Relaxed point defects in In4Ga2O9 (C2/m)

Each is one defect in a periodic cell, named by the atoms that it adds and removes. Nearby atoms may have rearranged, and its site needn't be the most stable one. Unless it was free, the lattice is the bulk crystal's, which may come from another functional.

In in place of one O atom (Ga12In25O53, charge +4, atomic moments summing to 0.7 μB), loosely relaxed in r2SCAN:
90
Lattice="0 9.8683 0 -7.8306 4.9341 6.0433 11.7805 0 5.9185" pbc="T T T"
O 1.43 4.932 0.767
Ga -1.481 1.577 1.194
In -1.378 4.93 1.182
Ga -1.48 8.284 1.196
O -0.545 3.097 1.602
O -0.546 6.763 1.603
O -0.584 9.865 1.626
In 1.586 9.867 1.781
In 1.53 3.209 1.939
In 1.529 6.656 1.939
O 3.701 3.341 2.455
O 3.7 6.524 2.458
O -2.821 8.217 2.543
O -2.819 11.517 2.544
O -2.874 4.931 2.643
O 3.755 9.866 2.701
O 1.559 1.582 3.437
O 1.516 4.932 3.395
O 1.558 8.284 3.437
In 3.696 1.771 3.937
In 3.695 8.095 3.94
In -2.607 9.867 3.867
In -3.01 3.24 4.073
In 3.585 4.933 4.113
In -3.009 6.624 4.07
O 5.762 4.934 4.27
O 5.728 1.754 4.393
O 5.726 8.112 4.396
O -0.901 3.033 4.535
O -0.901 6.835 4.534
O -0.674 9.869 4.567
Ga 6.661 3.342 4.67
In -0.083 4.934 4.677
Ga 6.662 6.525 4.673
In 6.784 9.867 4.674
Ga 0.226 8.262 4.766
Ga 0.227 11.475 4.766
O 9.704 4.932 5.21
In -5.246 9.869 5.233
O -3.117 4.934 5.325
O 9.796 1.566 5.35
O 3.295 3.25 5.399
O 3.293 6.615 5.4
O 9.8 8.299 5.352
O -3.518 8.427 5.377
O -3.519 11.307 5.38
O 7.194 3.355 6.422
O 7.195 6.511 6.423
O -5.885 6.588 6.539
O 0.93 8.416 6.519
In 2.73 9.869 6.498
O 0.933 11.319 6.518
O -5.887 13.144 6.539
O 0.509 4.932 6.601
O 7.379 9.869 6.577
Ga -2.822 8.276 7.141
Ga -2.825 11.456 7.145
Ga 3.834 3.261 7.187
Ga 3.833 6.605 7.186
In -2.573 4.932 7.268
O -1.883 9.866 7.336
O 4.681 4.933 7.402
O -1.735 6.819 7.44
O 4.678 8.289 7.367
O 4.676 11.442 7.363
O -1.735 12.913 7.442
In 6.887 8.158 7.665
In 6.885 11.578 7.666
In 6.807 4.933 7.815
In 0.41 6.634 7.81
In 0.41 13.1 7.81
In 0.081 9.868 8.031
O 2.495 6.622 8.518
O 2.495 13.112 8.518
O 2.42 9.868 8.576
In 4.548 9.867 8.895
O 6.696 9.868 9.132
O 0.331 4.933 9.23
O 6.683 3.247 9.301
O 6.684 6.618 9.301
O 0.177 8.198 9.375
O 0.176 11.537 9.377
In 2.416 4.933 10.001
In 2.279 8.15 10.149
In 2.279 11.584 10.15
O 4.511 4.934 10.429
O 4.475 8.238 10.358
O 4.475 11.498 10.357
Ga 5.356 6.6 10.664
Ga 5.355 13.136 10.665
